Relaxed structures from a DFT study of Al(CH3CH(CH2)CH3)Br adsorbed on Al-terminated γ-TiAl(110)

They can include metastable forms and reference structures, such as a clean host or a free molecule. Learned potentials proposed many of the starting structures, and made any amorphous part.

A slab (Al49BrC4H9Ti36), relaxed in rev-vdW-DF2 with the first 48 atoms held:
99
Lattice="12.1905 0 0 -4.0635 11.2331 0 0 0 27.5" pbc="T T F"
Al 0 1.404 6
Al 4.064 1.404 6
Al 8.127 1.404 6
Al 0 4.212 6
Al 4.064 4.212 6
Al 8.127 4.212 6
Al 0 7.021 6
Al 4.064 7.021 6
Al 8.127 7.021 6
Al 0 9.829 6
Al 4.064 9.829 6
Al 8.127 9.829 6
Ti 2.032 0 7.404
Ti 6.095 0 7.404
Ti 10.159 0 7.404
Ti 2.032 2.808 7.404
Ti 6.095 2.808 7.404
Ti 10.159 2.808 7.404
Ti -2.032 5.617 7.404
Ti 2.032 5.617 7.404
Ti 6.095 5.617 7.404
Ti -2.032 8.425 7.404
Ti 2.032 8.425 7.404
Ti 6.095 8.425 7.404
Al 0 1.404 8.808
Al 4.064 1.404 8.808
Al 8.127 1.404 8.808
Al 0 4.212 8.808
Al 4.064 4.212 8.808
Al 8.127 4.212 8.808
Al 0 7.021 8.808
Al 4.064 7.021 8.808
Al 8.127 7.021 8.808
Al 0 9.829 8.808
Al 4.064 9.829 8.808
Al 8.127 9.829 8.808
Ti 2.032 0 10.212
Ti 6.095 0 10.212
Ti 10.159 0 10.212
Ti 2.032 2.808 10.212
Ti 6.095 2.808 10.212
Ti 10.159 2.808 10.212
Ti -2.032 5.617 10.212
Ti 2.032 5.617 10.212
Ti 6.095 5.617 10.212
Ti -2.032 8.425 10.212
Ti 2.032 8.425 10.212
Ti 6.095 8.425 10.212
Al 0.001 1.4 11.636
Al 4.059 1.42 11.623
Al -0.003 4.212 11.628
Al 4.068 4.221 11.636
Al 8.127 4.201 11.644
Al -0.003 7.011 11.627
Al 4.067 7.033 11.639
Al 8.125 7.018 11.639
Al -0.006 9.823 11.617
Al 4.063 9.84 11.636
Al 8.127 9.826 11.633
Al 8.135 1.393 11.658
Ti 2.066 0.006 13.012
Ti 6.012 0.008 13.039
Ti 2.026 2.82 13.041
Ti 2.036 5.624 13.035
Ti 10.155 5.595 13.045
Ti -2.01 8.409 13.034
Ti 1.996 8.43 13.036
Ti 6.083 2.803 13.065
Ti 10.181 2.781 13.075
Ti 6.095 5.629 13.057
Ti 6.095 8.447 13.069
Ti 6.153 11.228 13.102
Al 0.016 4.228 14.347
Al 3.975 9.833 14.317
Al 8.226 9.809 14.346
Al 4.027 1.419 14.376
Al 8.073 1.38 14.375
Al 4.054 4.224 14.367
Al 8.125 4.197 14.38
Al -0.006 7.009 14.359
Al 4.045 7.039 14.362
Al 8.147 7.02 14.363
Al -0.022 9.823 14.368
Al 0.131 1.417 14.5
Al 6.139 11.14 15.765
H 5.92 8.24 16.622
Br -0.256 1.428 17.002
H 4.28 10.136 17.221
H 8.05 9.362 17.332
C 5.378 10.2 17.357
C 5.945 8.787 17.588
C 7.401 8.834 18.053
H 7.811 7.82 18.185
H 4.045 7.914 18.221
H 5.531 10.823 18.258
C 5.084 7.995 18.578
H 5.475 6.975 18.721
H 7.488 9.366 19.015
H 5.064 8.492 19.561

A slab (Al49BrC4H9Ti36), relaxed in rev-vdW-DF2 with the first 48 atoms held:
99
Lattice="12.1905 0 0 -4.0635 11.2331 0 0 0 27.5" pbc="T T F"
Al 0 1.404 6
Al 4.064 1.404 6
Al 8.127 1.404 6
Al 0 4.212 6
Al 4.064 4.212 6
Al 8.127 4.212 6
Al 0 7.021 6
Al 4.064 7.021 6
Al 8.127 7.021 6
Al 0 9.829 6
Al 4.064 9.829 6
Al 8.127 9.829 6
Ti 2.032 0 7.404
Ti 6.095 0 7.404
Ti 10.159 0 7.404
Ti 2.032 2.808 7.404
Ti 6.095 2.808 7.404
Ti 10.159 2.808 7.404
Ti -2.032 5.617 7.404
Ti 2.032 5.617 7.404
Ti 6.095 5.617 7.404
Ti -2.032 8.425 7.404
Ti 2.032 8.425 7.404
Ti 6.095 8.425 7.404
Al 0 1.404 8.808
Al 4.064 1.404 8.808
Al 8.127 1.404 8.808
Al 0 4.212 8.808
Al 4.064 4.212 8.808
Al 8.127 4.212 8.808
Al 0 7.021 8.808
Al 4.064 7.021 8.808
Al 8.127 7.021 8.808
Al 0 9.829 8.808
Al 4.064 9.829 8.808
Al 8.127 9.829 8.808
Ti 2.032 0 10.212
Ti 6.095 0 10.212
Ti 10.159 0 10.212
Ti 2.032 2.808 10.212
Ti 6.095 2.808 10.212
Ti 10.159 2.808 10.212
Ti -2.032 5.617 10.212
Ti 2.032 5.617 10.212
Ti 6.095 5.617 10.212
Ti -2.032 8.425 10.212
Ti 2.032 8.425 10.212
Ti 6.095 8.425 10.212
Al 0.003 1.416 11.635
Al 4.069 1.397 11.617
Al 8.126 1.4 11.633
Al 4.072 4.229 11.623
Al 8.123 4.208 11.634
Al -0.006 7.001 11.642
Al 4.066 7.029 11.637
Al 8.128 7.028 11.629
Al -0.002 9.812 11.628
Al 4.064 9.831 11.638
Al 8.132 9.842 11.638
Al -0.011 4.2 11.659
Ti 2.07 0.002 13.035
Ti 2.118 2.818 13.04
Ti 6.062 2.813 13.012
Ti 6.112 5.633 13.041
Ti -2.031 8.405 13.043
Ti 2.019 8.409 13.048
Ti 6.107 8.456 13.046
Ti 1.999 11.215 13.035
Ti 10.169 0.026 13.068
Ti 10.096 2.802 13.102
Ti 2.05 5.605 13.068
Ti 10.119 5.588 13.073
Al 0.095 1.409 14.318
Al 8.025 1.381 14.345
Al 4.084 1.399 14.369
Al 0.047 4.184 14.373
Al 4.108 4.229 14.377
Al -0.008 6.991 14.375
Al 4.082 7.034 14.363
Al 8.113 7.046 14.356
Al -0.004 9.807 14.365
Al 4.042 9.832 14.356
Al 8.156 9.85 14.361
Al 7.997 4.224 14.505
Al 10.114 2.693 15.765
H 6.261 11.027 16.594
Br 8.387 4.218 17.006
H -0.216 1.682 17.215
H 8.205 0.909 17.344
C 10.876 1.743 17.351
C 10.311 0.327 17.568
C 8.86 0.367 18.049
H 4.386 10.585 18.168
H 8.154 10.674 18.164
H 10.721 2.357 18.258
C 7.119 10.75 18.534
H 6.728 9.728 18.665
H 8.785 0.883 19.021
H 7.152 11.232 19.525

A slab (Al49BrC4H9Ti36), relaxed in rev-vdW-DF2 with the first 48 atoms held:
99
Lattice="12.1905 0 0 -4.0635 11.2331 0 0 0 27.5" pbc="T T F"
Al 0 1.404 6
Al 4.064 1.404 6
Al 8.127 1.404 6
Al 0 4.212 6
Al 4.064 4.212 6
Al 8.127 4.212 6
Al 0 7.021 6
Al 4.064 7.021 6
Al 8.127 7.021 6
Al 0 9.829 6
Al 4.064 9.829 6
Al 8.127 9.829 6
Ti 2.032 0 7.404
Ti 6.095 0 7.404
Ti 10.159 0 7.404
Ti 2.032 2.808 7.404
Ti 6.095 2.808 7.404
Ti 10.159 2.808 7.404
Ti -2.032 5.617 7.404
Ti 2.032 5.617 7.404
Ti 6.095 5.617 7.404
Ti -2.032 8.425 7.404
Ti 2.032 8.425 7.404
Ti 6.095 8.425 7.404
Al 0 1.404 8.808
Al 4.064 1.404 8.808
Al 8.127 1.404 8.808
Al 0 4.212 8.808
Al 4.064 4.212 8.808
Al 8.127 4.212 8.808
Al 0 7.021 8.808
Al 4.064 7.021 8.808
Al 8.127 7.021 8.808
Al 0 9.829 8.808
Al 4.064 9.829 8.808
Al 8.127 9.829 8.808
Ti 2.032 0 10.212
Ti 6.095 0 10.212
Ti 10.159 0 10.212
Ti 2.032 2.808 10.212
Ti 6.095 2.808 10.212
Ti 10.159 2.808 10.212
Ti -2.032 5.617 10.212
Ti 2.032 5.617 10.212
Ti 6.095 5.617 10.212
Ti -2.032 8.425 10.212
Ti 2.032 8.425 10.212
Ti 6.095 8.425 10.212
Al -0.003 1.396 11.637
Al 4.07 1.424 11.642
Al 8.126 1.397 11.629
Al -0.008 4.196 11.623
Al 8.131 4.217 11.634
Al -0.005 7.027 11.617
Al 4.06 7.009 11.636
Al 8.128 7.025 11.632
Al 0.003 9.846 11.628
Al 4.059 9.816 11.638
Al 8.127 9.827 11.637
Al 4.075 4.225 11.659
Ti 2.045 0.016 13.048
Ti 6.094 0.02 13.043
Ti 10.142 2.792 13.04
Ti -1.998 5.612 13.011
Ti 1.946 5.607 13.04
Ti -1.999 8.444 13.035
Ti 1.994 8.422 13.035
Ti 6.084 11.203 13.046
Ti 2.015 2.82 13.068
Ti 6.135 2.837 13.072
Ti 6.158 5.624 13.102
Ti 6.086 8.399 13.067
Al 3.969 7.017 14.319
Al 8.231 7.045 14.342
Al -0.018 1.391 14.363
Al 4.072 1.434 14.375
Al 8.141 1.379 14.356
Al -0.045 4.196 14.377
Al 4.018 4.241 14.375
Al -0.02 7.026 14.369
Al 4.035 9.808 14.361
Al 8.149 9.827 14.355
Al 0.004 9.851 14.365
Al 8.256 4.201 14.505
Al 6.144 5.737 15.764
H 5.981 8.646 16.583
Br 7.868 4.205 17.005
H 4.31 6.788 17.219
C 5.408 6.707 17.349
H 8.094 7.494 17.301
C 6.001 8.114 17.558
C 7.459 8.048 18.016
H 7.889 9.055 18.129
H 4.121 9.031 18.188
H 5.557 6.094 18.257
C 5.161 8.938 18.539
H 5.571 9.953 18.662
H 7.541 7.53 18.986
H 5.139 8.457 19.53

A slab (Al49BrC4H9Ti36), relaxed in rev-vdW-DF2 with the first 48 atoms held:
99
Lattice="12.1905 0 0 -4.0635 11.2331 0 0 0 27.5" pbc="T T F"
Al 0 1.404 6
Al 4.064 1.404 6
Al 8.127 1.404 6
Al 0 4.212 6
Al 4.064 4.212 6
Al 8.127 4.212 6
Al 0 7.021 6
Al 4.064 7.021 6
Al 8.127 7.021 6
Al 0 9.829 6
Al 4.064 9.829 6
Al 8.127 9.829 6
Ti 2.032 0 7.404
Ti 6.095 0 7.404
Ti 10.159 0 7.404
Ti 2.032 2.808 7.404
Ti 6.095 2.808 7.404
Ti 10.159 2.808 7.404
Ti -2.032 5.617 7.404
Ti 2.032 5.617 7.404
Ti 6.095 5.617 7.404
Ti -2.032 8.425 7.404
Ti 2.032 8.425 7.404
Ti 6.095 8.425 7.404
Al 0 1.404 8.808
Al 4.064 1.404 8.808
Al 8.127 1.404 8.808
Al 0 4.212 8.808
Al 4.064 4.212 8.808
Al 8.127 4.212 8.808
Al 0 7.021 8.808
Al 4.064 7.021 8.808
Al 8.127 7.021 8.808
Al 0 9.829 8.808
Al 4.064 9.829 8.808
Al 8.127 9.829 8.808
Ti 2.032 0 10.212
Ti 6.095 0 10.212
Ti 10.159 0 10.212
Ti 2.032 2.808 10.212
Ti 6.095 2.808 10.212
Ti 10.159 2.808 10.212
Ti -2.032 5.617 10.212
Ti 2.032 5.617 10.212
Ti 6.095 5.617 10.212
Ti -2.032 8.425 10.212
Ti 2.032 8.425 10.212
Ti 6.095 8.425 10.212
Al -0.006 1.385 11.643
Al 4.066 1.414 11.635
Al 8.129 1.411 11.629
Al -0.003 4.196 11.629
Al 4.065 4.216 11.639
Al 8.131 4.226 11.639
Al 0.004 7.013 11.617
Al 4.063 7.017 11.635
Al 8.13 7.034 11.636
Al 0.007 9.845 11.622
Al 4.059 9.825 11.634
Al 8.116 9.818 11.655
Ti 6.107 0.018 13.036
Ti 2.021 2.795 13.049
Ti 6.106 2.84 13.045
Ti 10.157 2.789 13.045
Ti -1.998 5.619 13.037
Ti 2 5.599 13.038
Ti -1.946 8.434 13.039
Ti 1.997 8.428 13.009
Ti 6.107 5.645 13.07
Ti 6.034 8.424 13.106
Ti -2.011 11.224 13.065
Ti 6.056 11.204 13.078
Al 8.217 7.029 14.321
Al -0.005 1.376 14.373
Al 4.082 1.418 14.363
Al 8.11 1.428 14.354
Al -0.005 4.191 14.365
Al 4.046 4.218 14.361
Al 8.151 4.236 14.365
Al 0.018 7.016 14.369
Al 3.964 6.999 14.35
Al 0.044 9.845 14.377
Al 8.18 9.804 14.365
Al 3.923 9.842 14.499
Al 6.045 8.345 15.763
Br 4.228 9.792 17.002
H 7.692 6.931 17.126
H 7.78 10.182 17.339
C 6.805 7.532 17.419
H -3.078 9.049 17.693
H 6.057 6.793 17.767
C 8.21 9.523 18.116
C 7.201 8.466 18.572
H 6.291 8.993 18.914
H -3.663 10.169 18.949
H 8.675 7.138 19.473
C 7.755 7.671 19.76
H 7.028 6.923 20.109
H 7.998 8.332 20.607

A slab (Al49BrC4H9Ti36), relaxed in rev-vdW-DF2 with the first 48 atoms held:
99
Lattice="12.1905 0 0 -4.0635 11.2331 0 0 0 27.5" pbc="T T F"
Al 0 1.404 6
Al 4.064 1.404 6
Al 8.127 1.404 6
Al 0 4.212 6
Al 4.064 4.212 6
Al 8.127 4.212 6
Al 0 7.021 6
Al 4.064 7.021 6
Al 8.127 7.021 6
Al 0 9.829 6
Al 4.064 9.829 6
Al 8.127 9.829 6
Ti 2.032 0 7.404
Ti 6.095 0 7.404
Ti 10.159 0 7.404
Ti 2.032 2.808 7.404
Ti 6.095 2.808 7.404
Ti 10.159 2.808 7.404
Ti -2.032 5.617 7.404
Ti 2.032 5.617 7.404
Ti 6.095 5.617 7.404
Ti -2.032 8.425 7.404
Ti 2.032 8.425 7.404
Ti 6.095 8.425 7.404
Al 0 1.404 8.808
Al 4.064 1.404 8.808
Al 8.127 1.404 8.808
Al 0 4.212 8.808
Al 4.064 4.212 8.808
Al 8.127 4.212 8.808
Al 0 7.021 8.808
Al 4.064 7.021 8.808
Al 8.127 7.021 8.808
Al 0 9.829 8.808
Al 4.064 9.829 8.808
Al 8.127 9.829 8.808
Ti 2.032 0 10.212
Ti 6.095 0 10.212
Ti 10.159 0 10.212
Ti 2.032 2.808 10.212
Ti 6.095 2.808 10.212
Ti 10.159 2.808 10.212
Ti -2.032 5.617 10.212
Ti 2.032 5.617 10.212
Ti 6.095 5.617 10.212
Ti -2.032 8.425 10.212
Ti 2.032 8.425 10.212
Ti 6.095 8.425 10.212
Al 0.004 1.387 11.623
Al 4.064 1.411 11.638
Al 0.006 4.218 11.615
Al 4.065 4.215 11.638
Al 8.126 4.202 11.632
Al 0.004 7.032 11.626
Al 4.066 7.021 11.641
Al 8.123 7.01 11.639
Al 0.003 9.83 11.628
Al 4.063 9.838 11.644
Al 8.122 9.821 11.635
Al 8.118 1.413 11.652
Ti 1.992 2.802 13.014
Ti 10.238 2.797 13.029
Ti -1.995 5.615 13.027
Ti 2.003 5.631 13.036
Ti -2.035 8.421 13.035
Ti 2.034 8.443 13.045
Ti -2.024 11.225 13.042
Ti 6.075 0.024 13.07
Ti 10.167 0.002 13.063
Ti 6.05 2.815 13.108
Ti 6.103 5.596 13.071
Ti 6.096 8.412 13.059
Al 3.963 4.234 14.349
Al 8.224 4.212 14.316
Al -0.013 9.815 14.347
Al 0.029 1.389 14.376
Al 8.175 1.424 14.366
Al 0.011 4.216 14.368
Al 0.001 7.032 14.359
Al 4.044 7.017 14.367
Al 8.149 7.004 14.363
Al 4.063 9.842 14.38
Al 8.137 9.819 14.366
Al 3.94 1.393 14.499
Al 6.039 2.935 15.771
H 8.827 3.961 16.67
Br 4.304 1.404 17.002
H 8.335 1.569 17.227
H 6.516 4.934 17.233
C 6.774 3.867 17.379
C 8.284 3.726 17.619
C 8.656 2.294 17.999
H 9.743 2.175 18.13
H 6.225 3.532 18.277
H 8.58 5.76 18.351
C 8.796 4.726 18.659
H 9.883 4.632 18.807
H 8.159 2.004 18.939
H 8.304 4.555 19.63
